Relaxed structures: amorphous SiO2/HfO2 with an oxide layer of 50% B and 50% Ta

Each slab has the added oxide between SiO2 below and HfO2 above. Learned potentials melted, quenched and relaxed it. DFT then relaxed only its middle, for up to 12 steps.

A slab (B4Hf24O112Si24Ta4), relaxed in r2SCAN:
168
Lattice="10.5 0 0 0 10.5 0 0 0 29" pbc="T T F"
O 6.931 1.698 5.136
O 6.355 4.455 5.366
O 7.755 9.486 5.361
O 8.863 3.273 5.486
O 6.727 7.056 5.636
O 9.401 7.14 5.723
Si 7.271 3.165 5.78
Si 6.895 0.259 5.938
O 5.298 10.439 5.94
O 0.881 2.665 5.973
Si 8.002 7.991 6.022
O 4.234 6.1 6.051
Si 5.842 5.8 6.181
O 1.516 6.285 6.189
O 3.029 1.208 6.558
Si 10.006 3.238 6.623
O 3.01 3.944 6.581
Si 10.464 6.344 6.73
Si 2.876 5.554 6.774
Si 2.219 2.569 6.892
Si 4.367 0.51 7.144
O 10.113 4.796 7.069
O 7.133 3.147 7.393
O 7.339 0.576 7.497
O 8.03 8.326 7.607
O 6.109 5.636 7.769
O 9.803 2.257 7.941
O 5.075 1.674 8.046
O 4.183 9.731 8.106
O 10.271 7.116 8.153
Si 6.678 1.872 8.264
O 2.779 5.827 8.374
O 1.797 2.549 8.472
Si 8.895 7.682 8.812
O 0.67 0.2 8.959
Si 0.429 1.8 8.99
Si 7.078 5.212 9.026
O 8.427 4.28 9.192
O 7.764 6.618 9.366
O 1.598 8.252 9.421
Si 2.67 7.011 9.556
O 7.434 1.972 9.705
Si 4.24 9.491 9.713
O 4.075 7.852 9.849
O 6.012 4.483 10.001
Si 1.419 9.742 10.038
Si 8.645 3.006 10.174
O 10.135 2.321 10.3
O 9.213 8.245 10.323
O 2.936 10.259 10.289
O 5.478 10.253 10.473
O 2.139 6.222 10.855
O 3.671 4.143 11.121
Si 5.252 3.939 11.318
O 0.698 10.053 11.445
O 5.423 2.332 11.524
O 9.399 5.751 11.543
O 8.451 3.533 11.703
Si 8.928 7.33 11.694
Si 5.482 0.733 11.816
Si 2.455 4.964 11.796
O 1.21 3.954 12.033
B 8.771 4.744 12.245
O 7.351 7.166 12.227
O 5.752 4.921 12.512
B 1.274 0.097 12.558
O 4.219 0.198 12.675
O 6.726 0.47 12.817
O 1.245 1.426 12.815
O 9.865 8.039 12.809
Si 6.824 5.933 13.202
Si 1.187 2.951 13.327
O 2.899 5.503 13.267
O 1.921 9.757 13.428
O 8.179 5.044 13.468
O 10.396 3.209 14.241
O 2.542 3.325 14.189
O 8.803 9.986 14.206
B 3.071 4.603 14.311
Si 9.577 8.535 14.33
Ta 3.583 9.929 14.297
Ta 7.25 0.409 14.671
O 6.274 6.346 14.66
O 4.128 8.238 14.787
O 8.543 7.497 14.936
O 5.043 0.673 15.117
O 8.028 1.988 15.144
O 0.321 8.731 15.332
O 3.744 5.016 15.394
Hf 4.649 6.666 15.941
O 2.755 10.466 15.943
O 0.214 1.157 15.965
Ta 9.72 2.651 16.005
Hf 7.945 6.109 16.181
O 6.96 9.824 16.2
O 9.623 4.839 16.288
O 6.949 4.423 16.468
Ta 4.199 1.086 16.891
Hf 0.798 9.889 16.868
O 3.207 2.557 17.154
O 6.287 7.166 17.244
O 0.69 3.533 17.286
B 0.126 4.789 17.25
O 8.832 7.319 17.609
O 5.793 1.911 17.69
O 8.781 2.25 17.696
O 3.794 6.652 17.726
Hf 7.685 8.972 17.828
O 9.429 10.023 17.788
O 0.43 5.825 18.055
Hf 7.073 3.583 18.222
O 1.728 8.662 18.21
O 1.667 0.77 18.302
O 4.377 10.358 18.345
Hf 2.062 2.841 18.895
O 8.533 4.729 18.927
O 5.676 4.754 19.038
Hf 2.115 6.579 19.13
O 2.532 4.692 19.241
Hf 5.415 6.613 19.198
O 7.256 10.245 19.291
Hf 9.215 1.018 19.4
Hf 9.183 6.451 19.403
Hf 5.622 0.978 19.532
O 7.298 7.466 19.75
Hf 1.878 9.968 19.766
O 3.782 2.063 19.906
O 7.285 2.224 19.918
O 0.235 2.376 19.887
O 0.385 7.367 20.017
O 3.743 7.614 19.997
O 0.061 10.129 20.104
O 2.03 1.016 21.57
O 5.532 1.017 21.57
O 9.028 1.011 21.567
O 2.024 6.265 21.568
O 5.53 6.268 21.565
O 9.033 6.261 21.566
O 2.03 3.542 21.759
O 5.53 3.543 21.756
O 9.03 3.537 21.762
O 2.03 8.792 21.759
O 5.529 8.793 21.757
O 9.031 8.788 21.759
Hf 3.778 7.677 22.049
Hf 7.279 7.675 22.047
Hf 0.28 2.423 22.051
Hf 3.78 2.426 22.051
Hf 7.279 2.424 22.052
Hf 0.279 7.671 22.052
Hf 5.53 5.01 23.147
Hf 2.029 5.009 23.15
Hf 9.03 5.008 23.151
Hf 2.03 10.259 23.152
Hf 5.531 10.26 23.15
Hf 9.03 10.257 23.15
O 0.278 1.048 23.522
O 3.78 1.051 23.522
O 7.28 1.05 23.526
O 0.277 6.299 23.527
O 3.778 6.301 23.518
O 7.279 6.302 23.518
O 0.281 3.858 23.577
O 3.78 3.86 23.576
O 7.277 3.861 23.577
O 0.28 9.108 23.578
O 3.781 9.109 23.578
O 7.279 9.109 23.574

A slab (B4Hf24O112Si24Ta4), relaxed in r2SCAN:
168
Lattice="10.5 0 0 0 10.5 0 0 0 30" pbc="T T F"
O 0.493 5.216 5.496
O 2.573 7.153 5.684
O 10.473 7.84 5.939
O 10.097 2.412 6.099
Si 1.056 6.641 6.121
O 5.292 7.533 6.203
O 3.752 9.564 6.236
O 7.954 8.522 6.349
Si 0.107 3.94 6.488
Si 3.743 7.962 6.536
O 7.368 5.939 6.563
O 5.491 1.182 6.702
Si 6.806 7.455 6.819
O 10.063 10.273 6.826
Si 9.496 8.738 6.891
O 2.925 1.389 6.974
Si 4.159 0.345 7.128
O 8.011 1.134 7.236
Si 9.605 1.288 7.207
O 1.523 3.655 7.192
O 6.892 3.44 7.356
O 9.396 4.462 7.425
Si 6.64 1.864 7.633
Si 7.82 4.749 7.589
O 1.114 6.364 7.713
Si 2.595 2.684 7.865
O 3.295 7.754 8.1
O 3.906 3.559 8.184
O 6.683 7.696 8.431
O 9.544 8.254 8.452
O 10.08 1.79 8.701
O 5.128 5.672 8.652
O 4.412 10.347 8.664
Si 2.109 6.927 8.845
O 7.615 5.301 9.107
O 6.284 1.548 9.198
O 2.072 2.208 9.301
Si 4.027 4.717 9.305
Si 6.416 6.373 9.315
O 2.739 5.646 9.614
Si 5.349 0.459 9.884
O 1.092 7.723 9.904
Si 0.609 1.96 9.957
Si 9.964 8.015 9.972
O 9.278 9.391 10.518
O 4.521 3.989 10.642
O 6.47 9.988 10.561
O 0.593 0.654 10.928
O 0.229 3.224 10.907
O 6.46 6.717 10.89
O 9.154 6.914 10.895
O 4.49 1.258 10.999
Si 7.914 9.844 11.301
Si 4.577 2.745 11.679
Si 7.776 7.081 11.793
O 8.56 0.68 11.97
Si 10.192 0.538 12.298
O 7.639 8.607 12.306
O 5.954 2.929 12.492
Si 0.01 3.33 12.531
O 3.3 2.88 12.651
O 9.014 3.787 12.847
O 7.789 6.195 13.139
O 0.158 1.827 13.152
O 1.148 4.241 13.251
O 10.43 9.739 13.252
Si 2.651 3.88 13.75
Hf 7.396 3.163 13.758
O 3.516 5.256 13.896
B 6.973 5.928 14.203
O 5.759 6.539 14.324
O 7.828 1.434 14.466
O 7.365 4.889 15.019
Si 4.397 5.992 15.048
O 8.262 9.212 14.95
Ta 10.198 9.395 15.145
O 2.745 3.155 15.192
O 1.406 8.576 15.371
O 5.962 2.909 15.559
O 3.598 7.256 15.622
B 7.227 8.75 15.698
O 10.307 0.563 15.917
O 6.126 9.582 15.852
Hf 6.892 1.182 16.147
O 4.758 4.997 16.278
O 7.306 7.602 16.421
Si 2.529 8.119 16.452
Hf 4.117 3.026 16.588
O 4.802 1.119 16.746
O 9.818 8.286 16.7
O 0.397 2.597 16.925
O 3.266 9.497 16.925
B 10.471 1.298 17.078
O 7.993 2.534 17.101
Hf 7.017 4.166 17.132
O 8.67 5.384 17.341
Ta 5.016 9.779 17.547
Ta 8.69 7.164 17.703
O 2.063 7.391 17.826
B 0.949 3.307 17.917
O 7.053 0.088 18.008
O 2.331 3.351 18.128
O 5.306 3.49 18.216
O 10.292 0.723 18.267
O 5.209 8.065 18.262
O 0.304 3.986 18.944
O 10.188 7.267 19.088
O 4.916 0.189 19.26
O 7.431 4.077 19.333
O 7.586 7.475 19.258
O 2.01 0.295 19.754
O 3.677 4.996 19.834
Hf 1.764 7.487 19.776
Hf 7.235 0.463 19.96
Ta 2.195 3.91 20.097
Hf 0.014 0.481 20.212
Hf 5.479 3.884 20.171
Hf 5.391 7.59 20.198
O 8.814 1.821 20.322
Hf 9.162 3.892 20.295
O 3.49 8.3 20.323
O 8.815 9.729 20.319
O 3.581 2.572 20.532
Hf 3.63 0.565 20.646
Hf 9.1 7.659 20.67
O 1.391 5.643 20.772
O 0.708 8.918 20.828
O 6.202 2.068 20.865
O 0.946 2.406 20.873
O 5.988 5.761 20.861
O 6.299 9.23 20.896
O 8.901 5.693 20.974
O 4.915 0.441 22.484
O 10.166 0.438 22.48
O 4.915 3.945 22.486
O 10.167 3.94 22.476
O 4.915 7.441 22.486
O 10.164 7.439 22.477
O 2.195 0.438 22.683
O 7.445 0.437 22.67
O 2.197 3.937 22.68
O 7.446 3.938 22.671
O 2.196 7.439 22.681
O 7.442 7.435 22.678
Hf 1.083 2.187 22.965
Hf 6.33 2.187 22.961
Hf 1.083 5.688 22.962
Hf 6.328 5.685 22.969
Hf 1.082 9.187 22.965
Hf 6.33 9.188 22.963
Hf 3.67 0.438 24.071
Hf 8.916 0.435 24.062
Hf 3.668 3.937 24.072
Hf 8.918 3.935 24.061
Hf 3.668 7.438 24.073
Hf 8.919 7.434 24.062
O 4.965 2.191 24.438
O 10.214 2.19 24.436
O 4.965 5.688 24.448
O 10.214 5.685 24.433
O 4.967 9.19 24.442
O 10.215 9.184 24.436
O 2.523 2.188 24.497
O 7.772 2.185 24.485
O 2.522 5.688 24.492
O 7.773 5.683 24.491
O 2.524 9.188 24.496
O 7.774 9.188 24.485

A slab (B4Hf24O112Si24Ta4), relaxed in r2SCAN:
168
Lattice="10.5 0 0 0 10.5 0 0 0 29" pbc="T T F"
O 1.396 0.926 5.241
O 4.021 1.155 5.283
O 2.792 8.955 5.288
O 6.609 2.054 5.437
O 0.823 3.657 5.547
Si 2.76 0.124 5.702
O 9.337 1.757 5.689
O 4.261 6.503 5.738
O 4.731 3.863 5.811
Si 0.438 2.083 5.931
Si 5.057 2.26 5.969
O 1.676 6.366 6.136
Si 2.963 7.455 6.119
O 9.622 5.495 6.348
Si 7.914 2.068 6.442
Si 0.707 5.04 6.485
Si 5.08 5.308 6.537
O 6.716 5.609 6.549
O 8.079 3.522 7.146
Si 8.201 5.135 7.118
O 2.84 0.066 7.321
O 0.707 1.94 7.513
O 7.493 1.018 7.632
O 5.08 1.998 7.582
O 3.342 8.028 7.596
O 5.368 9.921 7.896
O 1.086 4.467 7.997
O 4.499 5.243 8.066
Si 3.788 9.513 8.089
Si 6.01 0.874 8.311
O 8.447 5.785 8.575
Si 0.792 3.009 8.716
O 9.225 8.176 9.256
Si 3.89 5.8 9.51
O 9.98 2.812 9.623
O 2.042 2.73 9.701
O 3.722 9.468 9.727
O 2.326 6.264 9.807
Si 8.89 6.666 9.809
O 6.243 0.852 9.894
O 10.141 0.149 9.995
O 4.706 7.059 10.1
O 4.161 4.503 10.413
O 10.262 6.04 10.421
Si 9.889 9.116 10.411
Si 9.948 1.596 10.705
O 0.82 8.4 10.727
Si 1.152 6.796 10.814
Si 4.499 8.514 10.815
O 7.747 6.807 10.962
Si 6.862 1.56 11.198
O 6.197 3.019 11.153
O 6.056 8.869 11.178
O 8.461 1.716 11.282
Si 2.078 2.666 11.327
Si 4.721 3.516 11.52
O 8.755 9.1 11.601
O 0.73 1.794 11.734
O 3.634 2.287 11.701
Si 7.4 8.18 11.788
O 1.928 4.095 12.052
O 3.587 8.586 12.161
O 1.45 6.537 12.4
O 6.489 0.769 12.568
O 5.002 4.406 12.855
Si 1.61 5.151 13.226
O 7.196 7.966 13.376
O 8.898 0.533 13.647
O 1.212 9.758 13.597
Si 7.369 1.023 13.907
O 0.337 4.544 13.973
Ta 3.144 9.246 13.975
O 7.316 2.643 14.181
O 2.81 5.347 14.318
O 4.987 8.997 14.428
O 3.354 0.512 14.454
Ta 4.635 4.807 14.603
O 5.395 6.528 14.68
Si 6.175 7.941 14.653
Ta 10.309 10.344 14.668
O 9.168 5.992 14.834
B 9.846 4.85 14.867
O 4.234 3.056 15.145
O 6.817 0.285 15.209
B 6.835 3.082 15.372
O 2.563 8.401 15.57
O 9.745 8.898 15.588
O 6.424 4.347 15.656
O 0.118 1.242 15.863
O 9.622 3.898 15.86
O 6.985 8.107 16.042
Hf 3.734 1.426 16.184
Hf 8.985 7.172 16.449
B 6.704 0.797 16.549
O 6.718 2.257 16.467
O 2.065 2.675 16.667
O 5.393 0.295 17.141
Ta 0.145 2.865 17.081
O 0.111 6.712 17.445
O 2.666 0.25 17.471
O 7.716 0.313 17.491
Hf 2.696 8.707 17.546
O 7.846 5.699 17.615
O 4.529 5.146 17.741
O 4.563 2.553 17.807
O 4.613 8.16 17.791
Hf 6.694 3.98 17.971
Hf 6.503 8.982 18.012
O 8.509 3.05 18.137
O 1.009 4.304 18.066
O 8.387 8.244 18.177
Hf 3.026 3.767 18.264
O 0.808 9.258 18.377
O 10.405 1.683 18.567
O 2.603 7.27 18.958
Hf 8.254 1.336 19.169
Hf 0.884 6.087 19.212
Hf 4.559 6.505 19.238
B 10.261 8.928 19.219
Hf 1.465 0.599 19.33
Hf 4.764 1.106 19.318
O 6.473 2.276 19.398
Hf 8.168 6.559 19.419
O 2.794 2.155 19.503
O 6.326 7.539 19.482
O 6.415 5.01 19.721
O 6.342 10.243 19.698
O 2.899 5.004 19.825
O 10.102 7.711 19.816
O 3.145 10.063 19.817
O 9.768 10.119 19.808
O 9.722 5.142 19.854
O 1.143 0.92 21.436
O 4.652 0.92 21.439
O 8.142 0.92 21.439
O 1.147 6.171 21.436
O 4.651 6.168 21.438
O 8.145 6.17 21.438
O 1.147 3.64 21.625
O 4.649 3.639 21.628
O 8.151 3.64 21.629
O 1.143 8.891 21.64
O 4.646 8.89 21.637
O 8.141 8.889 21.638
Hf 2.898 4.754 21.914
Hf 6.399 4.756 21.914
Hf 9.898 4.754 21.916
Hf 2.894 10.002 21.921
Hf 6.394 10.007 21.926
Hf 9.891 10.003 21.923
Hf 1.145 2.167 23.02
Hf 4.647 2.168 23.021
Hf 8.147 2.168 23.023
Hf 1.143 7.413 23.026
Hf 4.645 7.415 23.026
Hf 8.141 7.414 23.027
O 2.895 0.868 23.393
O 6.395 0.872 23.402
O 9.892 0.868 23.395
O 2.896 3.31 23.439
O 6.397 3.314 23.441
O 9.899 3.312 23.445
O 2.894 6.115 23.392
O 6.396 6.117 23.396
O 9.895 6.117 23.394
O 2.894 8.557 23.448
O 6.392 8.561 23.455
O 9.891 8.558 23.45

A slab (B4Hf24O112Si24Ta4), relaxed in r2SCAN:
168
Lattice="10.5 0 0 0 10.5 0 0 0 29" pbc="T T F"
O 1.267 0.123 5.177
O 2.345 2.781 5.349
O 0.49 7.967 5.282
O 6.557 0.323 5.372
O 9.202 10.196 5.418
O 3.813 0.568 5.489
O 9.549 5.747 5.67
Si 0.176 9.542 5.749
Si 2.338 1.19 5.807
O 1.743 5.409 5.835
O 5.148 8.707 5.778
O 7.135 4.186 5.995
Si 5.132 10.328 6.035
O 4.388 4.452 6.062
Si 0.481 6.482 6.067
O 7.004 6.656 6.091
Si 2.765 4.144 6.204
Si 7.849 10.387 6.303
Si 8.097 5.47 6.371
Si 6.256 7.944 6.71
Si 5.749 4.013 6.886
O 7.51 8.94 6.973
O 1.971 1.234 7.39
O 5.652 2.505 7.44
O 0.181 9.492 7.364
O 7.8 0.941 7.564
O 0.517 6.892 7.642
O 5.297 0.058 7.66
O 2.685 3.723 7.775
O 8.501 5.274 7.946
O 5.387 7.601 8.04
Si 6.307 1.23 8.211
O 5.978 4.854 8.276
Si 0.326 8.301 8.432
Si 2.272 2.344 8.52
Si 7.3 5.274 9.065
O 1.789 8.447 9.148
O 0.84 2.768 9.217
Si 5.646 7.702 9.627
O 9.672 8.329 9.552
O 6.49 1.17 9.794
O 3.177 1.773 9.791
O 6.901 6.658 9.804
O 7.651 4.162 10.15
O 4.151 7.47 10.226
O 6.127 9.109 10.251
Si 2.792 8.346 10.402
Si 0.63 2.63 10.813
O 3.174 9.865 10.806
Si 6.797 10.448 10.841
O 8.374 10.1 11.036
Si 2.696 0.865 11.13
Si 9.318 8.78 11.078
O 1.076 1.1 11.158
O 9.663 2.997 11.309
Si 8.231 3.651 11.543
O 1.644 3.601 11.626
O 2.033 7.655 11.661
O 8.556 7.551 11.799
O 0.124 9.045 11.972
O 6.136 0.489 12.228
O 7.343 2.502 12.169
O 3.55 5.298 12.195
O 6.147 6.566 12.279
O 8.303 4.975 12.527
B 1.228 8.412 12.501
Si 7.698 6.51 12.649
O 3.187 1.158 12.658
B 6.314 1.77 12.704
Ta 2.1 4.542 13.211
Ta 4.594 6.293 13.412
O 0.303 4.907 13.527
O 5.567 2.325 13.679
O 1.575 8.533 13.78
O 4.845 8.083 14.046
Si 2.682 1.442 14.208
O 8.027 6.756 14.246
O 1.136 0.914 14.34
O 2.622 3.109 14.258
O 5.399 5.025 14.366
O 2.671 6.143 14.46
Hf 9.354 5.133 14.795
O 9.385 9.883 14.863
O 7.852 3.774 15.132
Ta 6.087 3.256 15.303
O 10.317 7.035 15.3
B 5.206 8.356 15.344
Si 0.245 0.102 15.424
O 3.531 0.97 15.484
Ta 1.591 7.626 15.548
Hf 8.463 8.34 15.613
O 6.495 8.626 15.705
O 1.115 9.397 16.116
O 4.158 8.23 16.231
O 6.011 1.684 16.285
O 10.209 4.549 16.395
O 10.27 1.181 16.552
O 5.126 4.166 16.656
Hf 4.369 1.061 17.38
O 1.85 7.144 17.354
O 9.009 8.039 17.433
O 7.758 5.707 17.789
Si 9.502 1.188 17.982
O 3.001 2.63 17.989
O 8.423 10.491 18.028
O 2.944 9.993 18.061
O 8.736 2.653 18.23
Hf 9.431 4.704 18.167
Hf 4.087 8.258 18.229
O 5.447 10.048 18.288
O 3.736 6.143 18.441
B 9.906 7.862 18.449
Hf 4.368 4.197 18.45
O 5.406 2.306 18.771
O 10.265 6.578 18.851
O 0.081 8.888 19.011
O 0.295 1.187 19.074
O 0.711 4.354 19.086
O 5.787 7.81 19.192
Hf 1.845 6.17 19.322
Hf 7.142 9.705 19.385
Hf 7.04 6.309 19.538
Hf 1.742 2.687 19.557
Hf 7.094 2.85 19.627
Hf 1.635 9.919 19.55
O 5.855 4.637 19.683
O 2.698 8.081 19.925
O 2.935 4.406 20.061
O 8.348 4.532 20.069
O 8.155 8.035 20.058
O 2.775 1.039 20.157
O 7.743 1.018 20.165
O 1.684 2.777 21.699
O 6.931 2.782 21.704
O 1.676 6.281 21.703
O 6.928 6.276 21.689
O 1.677 9.771 21.704
O 6.931 9.772 21.698
O 4.208 2.775 21.898
O 9.457 2.779 21.892
O 4.202 6.276 21.891
O 9.455 6.279 21.901
O 4.205 9.774 21.892
O 9.456 9.78 21.905
Hf 3.093 1.025 22.184
Hf 8.344 1.029 22.188
Hf 3.092 4.526 22.182
Hf 8.341 4.529 22.183
Hf 3.087 8.026 22.186
Hf 8.343 8.028 22.183
Hf 0.428 2.778 23.281
Hf 5.677 2.776 23.287
Hf 0.426 6.278 23.29
Hf 5.678 6.275 23.274
Hf 0.429 9.777 23.291
Hf 5.677 9.773 23.28
O 1.721 1.028 23.654
O 4.53 1.024 23.711
O 6.97 1.025 23.655
O 9.781 1.034 23.716
O 1.721 4.529 23.654
O 4.53 4.527 23.708
O 6.971 4.533 23.655
O 9.779 4.526 23.711
O 1.72 8.028 23.664
O 4.53 8.026 23.707
O 6.97 8.022 23.65
O 9.778 8.029 23.716

A slab (B4Hf24O112Si24Ta4), relaxed in r2SCAN:
168
Lattice="10.5 0 0 0 10.5 0 0 0 30" pbc="T T F"
O 7.506 3.908 5.5
O 5.923 6.235 5.69
O 10.264 2.8 5.777
Si 8.931 3.667 6.286
O 4.933 3.802 6.333
Si 6.281 4.722 6.261
O 3.517 6.931 6.319
O 5.306 8.948 6.331
O 1.143 0.468 6.407
O 2.437 2.69 6.414
O 4.754 1.205 6.625
O 9.44 5.187 6.596
Si 5.055 7.336 6.555
Si 0.943 2.064 6.693
O 1.452 8.335 6.813
Si 3.985 2.627 6.962
O 1.377 5.684 7.138
Si 2.263 7.018 7.322
Si 4.836 10.209 7.29
Si 1.723 9.815 7.392
O 8.547 2.899 7.669
O 3.308 9.922 7.717
O 6.855 5.044 7.75
Si 10.419 5.594 7.817
O 5.298 7.05 8.142
O 0.447 2.175 8.262
O 3.798 2.827 8.566
O 10.167 6.987 8.594
O 5.816 10.239 8.596
Si 6.586 6.3 8.735
Si 9.658 3 8.847
O 7.691 7.498 8.8
O 1.031 9.946 8.814
O 2.628 7.058 8.902
O 10.247 4.505 8.999
Si 9.082 7.465 9.68
O 6.155 5.702 10.145
Si 5.261 10.24 10.14
Si 3.743 2.546 10.181
O 9.071 2.454 10.214
Si 3.124 7.774 10.277
O 9.633 8.86 10.268
O 4.235 8.98 10.289
Si 0.648 9.47 10.302
O 4.575 1.178 10.448
O 2.306 2.267 10.918
O 4.356 3.886 10.857
O 8.973 6.406 10.897
O 1.747 8.412 10.877
Si 4.9 5.388 11.12
O 3.733 6.512 11.077
O 6.508 10.129 11.175
O 0.6 0.254 11.252
Si 9.051 2.648 11.822
Si 1.315 1.509 11.969
O 8.483 4.136 12.179
Si 9.098 5.643 12.307
O 8.065 1.507 12.377
O 0.075 2.498 12.373
Si 7.172 0.174 12.547
O 5.583 5.552 12.546
O 0.102 5.514 12.876
O 8.054 9.496 13.239
O 2.044 0.954 13.304
O 8.27 6.548 13.405
O 5.983 0.521 13.614
O 5.691 3.459 13.966
B 0.421 4.805 14.029
Ta 6.071 5.3 14.336
O 5.955 7.482 14.253
O 1.696 4.639 14.38
Ta 7.627 8.033 14.42
Si 2.172 0.297 14.785
B 4.954 2.752 14.836
O 9.897 4.266 14.807
O 1.669 9.254 14.831
B 6.095 0.649 14.962
O 3.649 2.994 15.109
O 7.62 4.808 15.336
O 3.629 0.317 15.459
O 4.74 5.455 15.52
O 5.614 1.766 15.604
B 8.843 4.313 15.678
O 6.846 10.217 15.69
O 1.418 1.297 15.899
O 2.387 6.812 15.886
Hf 2.821 4.899 15.973
Si 1.82 8.27 16.14
O 9.067 1.081 16.199
O 7.89 7.48 16.174
O 0.299 8.145 16.703
Si 7.875 0.274 16.917
Hf 3.348 1.812 16.861
O 9.006 3.775 16.927
O 1.4 3.861 17.117
Hf 10.458 2.077 17.183
O 2.671 9.005 17.34
O 5.232 7.826 17.393
O 4.171 3.613 17.451
O 8.419 9.419 17.624
O 7.081 1.146 17.985
Hf 7.153 7.715 18.046
Ta 4.369 9.198 18.32
O 4.151 0.666 18.367
O 6.802 5.601 18.416
Hf 10.321 8.86 18.409
O 0.027 0.334 18.481
O 1.953 2.022 18.452
O 2.945 5.523 18.678
O 9.442 2.521 19.009
Hf 8.27 4.205 18.953
O 10.435 4.934 18.957
Ta 1.713 4.005 19.116
Hf 5.059 4.434 19.075
O 6.234 9.39 19.097
O 8.918 7.52 19.193
O 6.575 3.123 19.576
O 1.004 7.781 19.714
Hf 6.629 0.883 19.916
O 3.72 8.534 19.883
O 3.58 3.308 19.994
Hf 3.042 1.412 20.316
Hf 10.145 6.368 20.349
Hf 2.998 6.754 20.349
Hf 10.274 1.297 20.361
O 1.148 2.825 20.583
O 4.687 5.679 20.639
O 8.406 0.388 20.711
O 8.518 5.15 20.709
O 1.439 0.195 20.791
O 4.83 0.545 20.805
O 1.486 5.416 20.817
O 3.111 6.683 22.435
O 6.609 6.687 22.435
O 10.115 6.684 22.439
O 3.113 1.436 22.451
O 6.613 1.44 22.451
O 10.114 1.435 22.453
O 3.112 4.154 22.636
O 6.614 4.159 22.638
O 10.117 4.154 22.634
O 3.112 9.409 22.643
O 6.614 9.412 22.646
O 10.112 9.408 22.642
Hf 1.363 0.023 22.934
Hf 4.863 0.023 22.933
Hf 8.364 0.024 22.936
Hf 1.365 5.271 22.917
Hf 4.862 5.27 22.917
Hf 8.366 5.27 22.915
Hf 3.113 2.686 24.034
Hf 6.614 2.688 24.033
Hf 10.115 2.688 24.033
Hf 3.112 7.929 24.024
Hf 6.612 7.93 24.024
Hf 10.112 7.932 24.026
O 1.366 1.389 24.41
O 4.864 1.388 24.409
O 8.364 1.391 24.41
O 4.862 3.831 24.45
O 8.366 3.833 24.448
O 1.366 6.634 24.394
O 4.861 6.633 24.392
O 8.361 6.636 24.388
O 1.363 3.833 24.452
O 1.361 9.076 24.456
O 4.861 9.074 24.454
O 8.363 9.076 24.457
